Relaxed structures from a DFT study of these cases:
- an O vacancy near the interface of amorphous Al2O3 on amorphous InGa3Zn2O8
- an O vacancy with added N near the interface of amorphous Al2O3 on amorphous InGa3Zn2O8

They can include metastable forms and reference structures, such as a clean host or a free molecule. Learned potentials proposed many of the starting structures, and made any amorphous part.

A periodic cell (Al52Ga30In10NO157Zn20, charge -1), relaxed in r2SCAN:
270
Lattice="11 0 0 0 11 0 0 0 25.3497" pbc="T T T"
Ga 8.367 3.897 0.224
O 7.87 9.373 0.226
O 0.283 9.897 0.273
In 2.506 3.89 0.441
Zn 7.597 0.335 0.724
Zn 3.612 0.665 0.683
O 5.608 7.181 0.732
Ga 9.587 9.079 0.934
Ga 5.538 5.218 0.961
Ga 3.429 7.327 0.993
O 3.681 5.457 1.147
O 5.779 3.18 1.197
O 8.961 5.447 1.16
O 1.512 7.722 1.198
In 10.995 6.177 1.274
O 8.999 2.799 1.58
O 2.99 2.27 1.667
Zn 10.938 2.834 1.704
O 3.3 10.064 1.687
O 0.364 0.955 1.779
Zn 1.437 9.731 1.896
O 8.999 10.551 2.128
O 6.288 0.336 2.177
O 0.808 4.427 2.311
O 9.877 7.79 2.331
Ga 6.062 2.086 2.609
O 6.02 5.488 2.787
Zn 8.312 6.386 2.772
O 3.929 7.785 2.763
O 7.275 7.988 3.062
Ga 10.285 0.355 3.205
Zn 8.748 3.658 3.256
Ga 5.637 7.276 3.298
Ga 2.85 1.981 3.449
Ga 3.854 9.805 3.408
In 7.308 10.002 3.477
O 0.407 9.82 3.607
O 4.667 2.51 3.847
O 0.946 6.671 3.833
O 7.332 2.457 3.883
Zn 4.81 4.547 3.917
Ga 10.74 8.057 3.956
O 2.901 0.301 4.097
Ga 1.279 4.758 4.07
O 10.027 1.884 4.282
O 8.748 5.22 4.293
Zn 2.794 7.084 4.292
O 5.43 9.66 4.329
O 1.78 2.908 4.567
O 3.118 5.175 4.649
O 8.76 10.671 4.873
O 2.961 8.86 5.001
O 5.198 7.142 5.127
Zn 1.654 10.33 5.139
Ga 8.308 1.51 5.183
Ga 5.473 2.372 5.565
O 5.918 4.179 5.614
O 10.087 7.996 5.634
O 0.528 4.666 5.809
O 6.617 0.979 5.894
Zn 10.665 2.902 5.926
Ga 4.641 8.776 5.915
In 7.83 4.929 6.189
Zn 4.819 5.796 6.399
O 8.707 2.82 6.512
In 2.453 3.811 6.517
Zn 10.783 6.314 6.584
O 4.036 2.371 6.721
In 9.197 9.589 6.697
O 0.635 10.257 6.709
O 4.551 10.373 6.924
O 7.151 9.15 7.172
Ga 6.325 10.781 7.339
O 0.973 2.449 7.439
O 9.21 5.724 7.438
O 1.397 6.995 7.47
O 6.357 5.92 7.612
O 3.663 5.024 7.722
O 4.261 7.958 7.691
Zn 1.486 0.572 7.826
Ga 0.915 8.691 7.777
O 9.001 0.255 8.055
Ga 4.491 1.873 8.443
O 10.171 8.768 8.424
O 6.18 1.191 8.514
In 8.065 2.184 8.574
Ga 3.858 9.704 8.568
Zn 2.968 6.652 8.67
In 6.249 7.753 8.687
O 3.188 0.685 8.86
Ga 5.532 4.772 8.969
O 2.076 9.432 8.954
Ga 0.44 2.763 9.225
O 7.208 4.005 9.201
Zn 8.87 5.165 9.23
O 9.745 3.317 9.463
O 5.491 9.594 9.505
O 0.396 0.879 9.711
O 4.548 3.25 9.66
Ga 9.678 0.008 9.8
O 1.697 3.991 9.805
O 4.923 6.261 9.911
O 7.857 7.25 9.918
Ga 9.563 7.913 9.908
O 10.23 6.274 10.32
Zn 2.083 0.04 10.437
O 8.398 1.15 10.492
O 2.394 6.947 10.717
Ga 3.141 3.347 10.824
O 9.828 9.497 10.949
In 0.902 5.468 11.159
Zn 5.215 10.419 11.175
N 3.275 9.942 11.468
O 2.408 1.847 11.591
In 9.119 2.709 11.608
Zn 7.734 6.35 11.695
Ga 4.287 6.443 11.671
O 0.009 3.578 11.975
O 3.514 4.697 12.034
Ga 2.337 8.453 11.962
O 5.149 1.083 12.181
O 8.224 4.552 12.17
O 5.981 7.035 12.3
Zn 3.452 0.357 12.819
O 10.206 1.195 12.821
Ga 0.965 1.699 12.78
Ga 9.859 9.111 12.786
O 8.464 7.874 12.921
O 0.661 8.377 12.964
O 3.449 7.435 13.087
O 0.665 5.688 13.265
Ga 6.149 1.941 13.393
Ga 6.699 8.255 13.513
O 1.708 0.171 13.604
O 7.982 2.2 13.647
O 5.958 3.755 13.658
Al 0.043 4.128 13.683
O 6.501 10.059 13.726
Al 7.804 4.134 13.837
Zn 4.082 4.219 13.777
O 1.262 2.934 14.098
Al 0.744 7.107 14.238
O 9.687 10.064 14.353
Ga 9.412 1.004 14.554
O 9.545 4.11 14.605
O 7.48 5.65 14.79
Al 3.716 7.53 14.884
O 5.507 1.411 15.125
O 4.19 5.735 15.083
O 5.77 7.643 15.086
O 3.295 9.363 15.103
O 10.324 7.32 15.241
Al 1.911 10.523 15.196
O 2.059 6.821 15.327
Al 6.453 10.883 15.271
O 3.286 3.459 15.518
Al 5.873 5.818 15.643
Al 8.79 6.51 15.704
Al 9.925 9.028 15.814
O 8.061 0.38 15.883
O 10.531 1.939 15.883
Al 1.446 2.547 15.856
Al 2.545 5.156 15.914
O 2.293 0.995 16.075
O 8.287 8.243 16.083
O 0.599 9.703 16.099
Al 4.792 2.73 16.18
O 0.853 4.313 16.173
Al 9.868 3.611 16.401
O 5.845 4.148 16.489
O 5.733 9.845 16.48
Al 6.6 8.257 16.723
Al 4.056 9.434 16.724
O 8.147 2.89 16.937
O 9.021 5.22 16.929
O 4.074 7.713 16.989
O 6.708 6.417 17.185
Al 7.369 4.432 17.368
Al 8.039 1.225 17.458
O 4.362 1.975 17.678
O 2.703 5.344 17.653
O 2.901 10.226 17.674
O 1.597 2.562 17.836
Al 1.131 9.64 17.837
Al 2.727 1.056 17.951
O 10.347 3.489 18.237
Al 1.236 4.382 18.248
Al 2.942 7.024 18.161
O 6.606 0.642 18.32
O 1.472 7.974 18.253
O 10.286 9.135 18.26
O 6.913 8.59 18.447
O 9.42 0.839 18.503
O 0.948 0.242 18.638
Al 10.982 1.842 18.594
O 0.176 5.768 18.596
Al 7.316 6.883 18.923
Al 9.533 5.083 18.984
Al 10.814 7.467 18.996
O 7.581 4.794 19.086
O 9.052 6.886 19.12
Al 5.208 1.584 19.218
Al 6.454 10.106 19.387
Al 9.527 10.286 19.402
O 3.476 0.955 19.691
O 4.809 9.381 19.673
O 3.549 6.847 19.791
O 1.94 4.285 20.047
O 6.039 2.941 20.128
O 6.043 6.475 20.091
O 0.525 1.925 20.308
O 8.023 10.085 20.253
Al 1.046 0.179 20.524
Al 6.225 4.73 20.519
O 5.809 0.497 20.624
O 2.161 9.759 20.606
O 9.864 4.714 20.701
O 0.259 7.508 20.714
Al 4.986 7.856 20.658
Al 3.84 10.483 20.691
Al 3.012 5.514 20.795
O 10.489 10.384 20.843
Al 1.397 3.079 21.239
O 4.443 4.625 21.374
Al 6.647 1.852 21.479
Al 0.134 5.834 21.562
Al 1.805 8.163 21.554
O 6.322 8.585 21.657
O 1.898 6.267 21.935
O 3.67 8.237 21.902
Al 7.687 9.571 21.917
O 8.326 2.355 21.976
O 7.26 4.897 22.033
O 2.77 2.47 22.25
Al 8.943 4.227 22.157
O 1.102 0.408 22.318
O 0.521 4.017 22.413
O 4.003 10.949 22.49
Al 10.705 10.189 22.637
Al 4.206 3.426 22.663
O 9.175 9.059 22.747
O 5.701 2.491 22.842
O 9.858 6.038 22.791
O 7.187 0.101 22.87
Al 2.577 0.852 23.064
O 0.895 8.833 23.057
O 5.067 6.388 23.431
Al 8.517 1.365 23.466
Al 6.644 5.777 23.453
Al 4.288 7.916 23.492
Al 5.46 10.802 23.535
Al 9.317 7.476 23.573
O 10.017 0.486 23.901
O 9.324 3.762 23.939
Al 0.089 3.976 24.083
O 7.646 7.115 24.061
O 5.447 9.148 24.174
O 4.094 3.501 24.425
O 2.952 8.006 24.637
O 2.162 0.568 24.717
Al 5.752 2.605 24.765
O 6.696 4.583 24.828
Al 1.127 8.383 24.796
O 5.165 0.878 24.893
O 7.575 1.924 24.868
O 0.968 5.174 25.011
O 10.338 7.699 25.007
O 0.561 2.598 25.09
Al 6.649 8.203 25.09
Al 0.45 0.754 25.247

A periodic cell (Al52Ga30In10NO157Zn20, charge +1), relaxed in r2SCAN:
270
Lattice="11 0 0 0 11 0 0 0 25.3497" pbc="T T T"
Ga 8.357 3.923 0.216
O 7.863 9.385 0.228
O 0.275 9.911 0.289
In 2.502 3.912 0.43
Zn 7.555 0.33 0.709
Zn 3.572 0.706 0.673
O 5.608 7.207 0.732
Ga 5.536 5.237 0.938
Ga 9.581 9.099 0.934
Ga 3.435 7.351 0.981
O 3.68 5.48 1.147
O 5.773 3.192 1.194
O 8.942 5.484 1.152
In 10.979 6.2 1.242
O 1.513 7.735 1.187
O 8.968 2.845 1.602
O 2.968 2.31 1.689
Zn 10.917 2.881 1.695
O 3.279 10.147 1.747
O 0.359 1 1.754
Zn 1.44 9.702 1.909
O 6.28 0.36 2.187
O 8.997 10.562 2.153
O 0.769 4.481 2.338
O 9.885 7.816 2.345
Ga 6.051 2.107 2.609
O 3.941 7.849 2.749
O 6.027 5.513 2.769
Zn 8.318 6.446 2.758
O 7.264 8.031 3.081
Ga 10.319 0.384 3.16
Zn 8.662 3.748 3.236
Ga 5.633 7.298 3.262
Ga 2.822 2.026 3.473
Ga 3.864 9.912 3.456
In 7.309 10.037 3.485
O 0.405 9.852 3.644
O 7.305 2.477 3.921
O 4.659 2.563 3.859
Zn 4.787 4.596 3.873
O 0.97 6.746 3.879
Ga 10.727 8.091 3.984
Ga 1.274 4.847 4.082
O 2.865 0.37 4.174
O 10.065 1.854 4.293
O 8.749 5.286 4.297
Zn 2.826 7.15 4.268
O 5.433 9.822 4.414
O 1.76 2.979 4.599
O 3.132 5.231 4.652
O 2.978 8.914 5.02
O 8.669 10.691 4.971
O 5.202 7.246 5.115
Ga 8.369 1.563 5.183
Zn 1.633 10.327 5.191
Ga 5.524 2.502 5.543
O 5.955 4.301 5.599
O 10.114 8.046 5.692
Zn 10.752 2.966 5.856
O 0.577 4.769 5.856
Ga 4.632 8.853 5.942
O 6.704 1.209 6.084
In 7.875 5.034 6.214
Zn 4.872 5.882 6.362
O 8.806 2.919 6.474
In 2.492 3.882 6.513
O 4.096 2.436 6.737
Zn 10.848 6.4 6.678
In 9.231 9.613 6.742
O 0.8 10.255 6.883
O 4.596 10.448 6.991
O 7.198 9.23 7.342
Ga 6.372 10.848 7.27
O 0.998 2.534 7.47
O 9.247 5.798 7.502
O 6.362 6.06 7.635
O 3.72 5.095 7.701
O 1.368 7.102 7.704
O 4.264 8.077 7.755
Zn 1.535 0.708 7.851
O 9.049 0.343 8.023
Ga 1.003 8.809 8.085
Ga 4.51 1.911 8.443
In 8.118 2.233 8.45
O 10.197 8.977 8.619
O 6.19 1.13 8.664
Zn 3.007 6.687 8.725
Ga 3.938 9.791 8.663
In 6.21 7.847 8.797
O 3.223 0.701 8.898
Ga 5.486 4.841 8.885
O 7.167 4.007 9.03
Ga 0.418 2.795 9.251
Zn 8.835 5.162 9.253
O 2.221 9.414 9.331
O 9.691 3.265 9.55
O 4.543 3.303 9.637
O 0.383 0.901 9.733
O 1.634 4.079 9.805
O 5.404 9.641 9.84
Ga 9.732 10.928 9.751
O 4.814 6.3 9.898
O 7.819 7.298 9.979
Ga 9.53 7.936 10
O 10.148 6.27 10.388
Zn 2.198 0.126 10.532
Zn 6.42 0.25 10.483
O 8.301 1 10.487
Ga 3.111 3.417 10.771
O 2.275 6.962 10.839
O 9.786 9.501 11.06
In 0.795 5.426 11.25
O 2.417 1.887 11.452
In 9.139 2.603 11.651
Zn 7.755 6.29 11.706
Ga 4.264 6.428 11.692
O 5.436 0.992 11.98
O 3.493 4.704 12.038
O 0.011 3.505 12.068
O 8.202 4.473 12.121
Ga 2.124 8.348 12.097
N 2.636 10.189 12.229
O 5.979 6.878 12.329
Ga 1 1.665 12.603
Zn 4.517 10.424 12.734
O 10.264 1.046 12.792
Ga 9.788 9.112 12.887
O 8.402 7.866 12.966
O 3.529 7.54 13.059
O 0.518 8.279 13.096
Ga 6.159 1.933 13.332
O 0.637 5.62 13.34
O 1.823 10.885 13.289
Ga 6.645 8.124 13.525
O 8.006 2.12 13.581
O 5.972 3.721 13.649
Zn 4.081 4.147 13.746
O 6.193 9.95 13.715
Al 7.826 4.107 13.811
Al 0.145 4.029 13.883
O 1.326 2.697 14.029
Al 0.636 7.017 14.361
O 9.637 10.029 14.467
Ga 9.42 0.957 14.55
O 9.506 3.991 14.588
O 7.477 5.616 14.774
Al 3.727 7.484 14.884
O 5.451 1.363 15.024
O 4.176 5.683 15.035
O 5.74 7.583 15.101
O 3.376 9.333 15.059
Al 1.97 10.427 15.052
O 2.068 6.804 15.303
Al 6.383 10.849 15.269
O 10.281 7.256 15.414
O 3.279 3.41 15.48
Al 5.86 5.751 15.618
O 7.974 0.378 15.837
Al 1.473 2.472 15.789
O 0.817 4.271 15.809
Al 2.518 5.105 15.843
Al 8.705 6.496 15.787
O 2.279 0.902 15.936
O 10.515 1.881 15.879
Al 9.92 8.993 15.983
O 0.676 9.627 15.988
Al 4.778 2.68 16.13
O 8.221 8.239 16.077
Al 9.801 3.539 16.374
O 5.826 4.096 16.471
O 5.724 9.802 16.491
Al 6.57 8.212 16.742
Al 4.058 9.381 16.728
O 8.992 5.149 16.934
O 8.116 2.84 16.954
O 4.038 7.657 16.967
O 6.715 6.361 17.16
Al 7.989 1.17 17.439
Al 7.334 4.379 17.381
O 4.357 1.904 17.616
O 2.615 5.278 17.588
O 2.908 10.203 17.637
O 1.606 2.545 17.715
Al 1.164 9.623 17.73
Al 2.728 1.015 17.894
O 10.222 9.124 18.049
Al 2.886 6.96 18.121
O 10.391 3.463 18.174
O 1.437 7.96 18.201
O 6.575 0.591 18.315
Al 1.25 4.317 18.346
O 9.406 0.8 18.435
O 0.941 0.209 18.547
Al 10.968 1.789 18.502
O 6.879 8.527 18.462
O 0.183 5.722 18.571
Al 9.523 5.055 18.94
Al 7.301 6.826 18.931
Al 10.809 7.429 18.934
O 9.051 6.868 19.044
O 7.566 4.775 19.088
Al 5.186 1.547 19.193
Al 9.513 10.248 19.323
Al 6.425 10.049 19.4
O 3.442 0.944 19.649
O 4.758 9.353 19.617
O 3.508 6.79 19.742
O 6.016 2.901 20.114
O 1.951 4.229 20.054
O 6.006 6.432 20.079
O 0.537 1.902 20.211
O 8.025 10.086 20.21
Al 1.053 0.154 20.453
Al 6.194 4.692 20.53
O 5.756 0.454 20.61
Al 4.954 7.831 20.607
O 2.164 9.745 20.576
O 9.843 4.71 20.664
O 0.241 7.505 20.653
O 10.506 10.327 20.746
Al 3.841 10.479 20.665
Al 2.999 5.491 20.805
Al 1.363 3.021 21.239
O 4.427 4.603 21.384
Al 6.628 1.804 21.476
Al 0.098 5.836 21.527
Al 1.786 8.155 21.52
O 6.31 8.603 21.554
O 1.855 6.251 21.905
O 3.653 8.187 21.866
Al 7.674 9.574 21.879
O 8.312 2.348 21.959
O 7.247 4.883 22.024
Al 8.93 4.206 22.135
O 1.071 0.42 22.249
O 2.748 2.451 22.247
O 0.469 3.978 22.384
O 3.975 10.926 22.476
Al 10.691 10.189 22.576
Al 4.188 3.397 22.664
O 9.164 9.067 22.707
O 7.164 0.113 22.826
O 5.681 2.458 22.835
O 9.846 6.047 22.766
Al 2.543 0.825 23.035
O 0.883 8.84 23.027
Al 6.64 5.781 23.438
O 5.063 6.395 23.436
Al 8.51 1.367 23.455
Al 4.277 7.919 23.467
Al 5.437 10.815 23.521
Al 9.313 7.488 23.551
O 10.013 0.482 23.868
O 9.304 3.772 23.932
O 7.639 7.13 24.034
Al 0.072 3.978 24.066
O 5.457 9.148 24.123
O 4.087 3.495 24.425
O 2.951 8.042 24.627
O 2.135 0.563 24.691
Al 5.744 2.598 24.764
O 6.688 4.594 24.82
Al 1.121 8.411 24.777
O 5.151 0.871 24.9
O 7.567 1.917 24.861
O 0.957 5.178 24.994
O 10.33 7.72 24.993
O 0.542 2.61 25.085
Al 6.646 8.214 25.067
Al 0.431 0.765 25.233

A periodic cell (Al52Ga30In10NO157Zn20, charge +2, net moment 1 μB), relaxed in r2SCAN:
270
Lattice="11 0 0 0 11 0 0 0 25.3497" pbc="T T T"
Ga 8.371 3.872 0.223
O 7.875 9.383 0.246
O 0.272 9.919 0.287
In 2.523 3.926 0.416
Zn 7.519 0.317 0.685
Zn 3.601 0.72 0.663
Ga 5.575 5.223 0.949
O 5.802 7.188 0.907
Ga 9.589 9.096 0.944
Ga 3.32 7.328 1.019
O 3.714 5.498 1.133
O 5.792 3.173 1.209
O 8.931 5.442 1.181
In 10.941 6.187 1.207
O 1.461 7.74 1.208
O 8.996 2.807 1.623
O 0.391 1.006 1.748
O 2.985 2.327 1.676
Zn 10.942 2.894 1.671
O 3.28 10.174 1.748
Zn 1.443 9.758 1.892
O 6.278 0.343 2.184
O 8.999 10.549 2.171
O 0.779 4.501 2.315
O 9.88 7.798 2.36
Ga 6.039 2.085 2.626
O 3.932 7.858 2.719
O 6.041 5.446 2.801
Zn 8.329 6.413 2.791
Ga 10.323 0.401 3.122
Ga 5.652 7.272 3.106
Zn 8.643 3.703 3.242
O 7.305 7.981 3.258
Ga 2.802 2.026 3.447
Ga 3.87 9.923 3.449
In 7.308 10.012 3.465
O 0.393 9.86 3.63
O 4.641 2.534 3.876
Zn 4.796 4.572 3.904
O 1.019 6.761 3.916
O 7.281 2.438 3.96
Ga 10.764 8.088 3.969
Ga 1.273 4.863 4.052
O 2.863 0.383 4.171
O 10.025 1.795 4.311
O 8.75 5.226 4.326
Zn 2.898 7.141 4.3
O 5.435 9.865 4.411
O 1.723 2.969 4.565
O 3.124 5.191 4.67
O 5.118 7.231 5.039
O 2.992 8.931 5.009
O 8.569 10.659 5.039
Zn 1.629 10.309 5.13
Ga 8.335 1.531 5.225
Ga 5.455 2.45 5.573
O 5.884 4.25 5.659
O 10.223 8.083 5.728
Zn 10.728 2.959 5.765
O 0.545 4.744 5.813
Ga 4.672 8.863 5.904
O 6.696 1.269 6.226
In 7.812 4.968 6.205
Zn 4.828 5.921 6.35
O 8.813 2.885 6.509
In 2.477 3.899 6.465
Zn 10.76 6.308 6.619
In 9.056 9.492 6.726
O 3.994 2.367 6.752
O 0.91 10.23 6.888
O 4.61 10.471 6.971
O 7.057 9.136 7.291
Ga 6.393 10.839 7.345
O 0.96 2.545 7.406
O 9.156 5.807 7.482
O 6.3 6.044 7.631
O 1.345 6.993 7.615
Zn 1.58 0.775 7.659
O 3.686 5.087 7.706
O 4.197 8.08 7.735
Ga 0.846 8.667 7.822
O 8.814 0.228 8.068
Ga 4.43 1.84 8.45
In 8.006 2.215 8.458
O 10.15 8.9 8.541
Ga 3.983 9.781 8.604
O 6.09 1.079 8.762
Ga 5.388 4.809 8.846
Zn 2.906 6.612 8.789
In 6.14 7.791 8.819
O 3.129 0.563 8.881
O 7.064 3.984 9.008
Ga 0.284 2.797 9.134
Zn 8.686 5.18 9.234
O 2.263 9.025 9.34
O 9.592 3.268 9.548
O 0.22 0.934 9.63
O 4.441 3.252 9.612
O 1.56 3.923 9.841
O 5.373 9.608 9.827
Ga 9.586 10.927 9.772
O 4.788 6.279 9.916
O 7.769 7.28 9.976
Ga 9.479 7.915 9.972
Zn 1.909 0.4 10.443
O 10.048 6.232 10.35
O 8.197 0.995 10.549
Zn 6.311 0.183 10.6
N 2.02 9.506 10.598
O 2.111 6.659 10.725
Ga 3.079 3.439 10.807
O 9.757 9.49 11.009
In 0.602 5.273 11.232
O 2.503 1.826 11.572
In 9.13 2.561 11.682
Ga 4.385 6.388 11.736
Zn 7.807 6.304 11.766
Ga 1.976 8.077 11.904
O 5.323 1.06 12.061
O 10.998 3.411 12.134
O 8.247 4.468 12.137
O 3.599 4.665 12.062
O 6.032 6.914 12.383
Zn 3.72 0.476 12.758
O 10.278 0.932 12.792
Ga 0.987 1.57 12.764
O 3.48 7.615 12.893
O 8.459 7.862 12.942
Ga 9.79 9.15 12.877
O 0.533 8.295 13.055
O 0.572 5.624 13.312
Ga 6.242 1.875 13.416
O 2.03 10.976 13.357
Ga 6.709 8.255 13.524
O 8.072 2.081 13.598
O 6.048 3.681 13.662
O 6.548 10.061 13.746
Zn 4.172 4.12 13.779
Al 7.86 4.129 13.832
Al 0.173 4.036 13.952
O 1.396 2.726 14.05
Al 0.635 7.025 14.338
O 9.691 10.012 14.489
Ga 9.438 0.916 14.603
O 9.521 3.986 14.621
O 7.51 5.643 14.776
Al 3.748 7.533 14.77
O 4.217 5.731 14.956
O 5.494 1.362 15.081
O 5.76 7.638 15.071
O 3.404 9.319 15.071
Al 2.024 10.452 15.08
O 2.11 6.822 15.213
Al 6.47 10.842 15.302
O 10.318 7.264 15.431
O 3.338 3.44 15.495
Al 5.885 5.815 15.605
Al 1.528 2.503 15.824
O 0.875 4.306 15.787
Al 2.568 5.149 15.825
Al 8.731 6.516 15.806
O 8.046 0.392 15.908
O 10.553 1.898 15.876
O 2.338 0.931 15.98
Al 9.962 8.997 16.013
O 0.719 9.65 16.002
O 8.258 8.254 16.094
Al 4.825 2.705 16.17
Al 9.788 3.528 16.404
O 5.842 4.149 16.463
O 5.754 9.82 16.512
Al 6.599 8.237 16.749
Al 4.095 9.362 16.725
O 9.014 5.16 16.946
O 8.113 2.861 16.982
O 4.104 7.648 17.001
O 6.75 6.392 17.154
Al 7.342 4.42 17.386
Al 8.021 1.196 17.493
O 2.646 5.31 17.573
O 2.96 10.204 17.646
O 4.388 1.944 17.654
O 1.64 2.574 17.731
Al 1.212 9.633 17.74
Al 2.768 1.021 17.907
Al 2.938 6.979 18.141
O 10.258 9.136 18.058
O 10.41 3.466 18.176
O 1.475 7.964 18.203
O 6.599 0.615 18.343
Al 1.298 4.34 18.353
O 9.441 0.815 18.475
Al 0.006 1.801 18.524
O 6.916 8.551 18.471
O 0.99 0.223 18.553
O 0.214 5.726 18.582
Al 9.548 5.067 18.943
Al 7.332 6.852 18.94
Al 10.847 7.437 18.938
O 9.085 6.882 19.047
O 7.578 4.803 19.095
Al 5.209 1.571 19.221
Al 9.536 10.247 19.339
Al 6.456 10.073 19.398
O 3.471 0.95 19.667
O 4.808 9.362 19.668
O 3.535 6.805 19.77
O 6.029 2.932 20.136
O 1.998 4.24 20.06
O 6.041 6.462 20.097
O 0.577 1.906 20.225
O 8.044 10.08 20.233
Al 1.093 0.155 20.46
Al 6.223 4.721 20.541
O 5.787 0.478 20.635
Al 4.986 7.844 20.649
O 2.209 9.743 20.597
O 9.859 4.716 20.668
O 0.273 7.509 20.659
O 10.543 10.326 20.749
Al 3.879 10.496 20.685
Al 3.026 5.508 20.829
Al 1.404 3.029 21.242
O 4.461 4.647 21.432
Al 6.646 1.835 21.488
Al 0.121 5.839 21.526
Al 1.817 8.151 21.534
O 6.324 8.59 21.648
O 1.871 6.251 21.925
O 3.68 8.154 21.913
Al 7.693 9.573 21.903
O 8.33 2.353 21.97
O 7.266 4.898 22.041
Al 8.951 4.217 22.143
O 1.103 0.417 22.258
O 2.784 2.452 22.251
O 0.497 3.98 22.379
O 4.008 10.917 22.5
Al 10.718 10.191 22.574
Al 4.215 3.406 22.677
O 9.193 9.069 22.713
O 9.875 6.044 22.771
O 7.192 0.098 22.866
O 5.708 2.475 22.853
Al 2.574 0.825 23.04
O 0.901 8.84 23.036
Al 8.53 1.36 23.456
Al 6.664 5.773 23.469
Al 9.332 7.487 23.541
Al 4.287 7.918 23.522
Al 5.468 10.786 23.546
O 5.095 6.407 23.612
O 10.04 0.49 23.865
O 9.328 3.78 23.94
O 7.672 7.119 24.047
Al 0.094 3.988 24.056
O 5.458 9.135 24.205
O 4.107 3.491 24.438
O 2.155 0.566 24.696
O 2.944 8.041 24.667
Al 5.77 2.604 24.769
O 6.709 4.563 24.832
Al 1.11 8.418 24.782
O 5.195 0.867 24.913
O 7.601 1.927 24.87
O 0.978 5.19 24.986
O 10.329 7.719 24.999
O 0.562 2.621 25.08
Al 6.679 8.184 25.095
Al 0.445 0.775 25.211
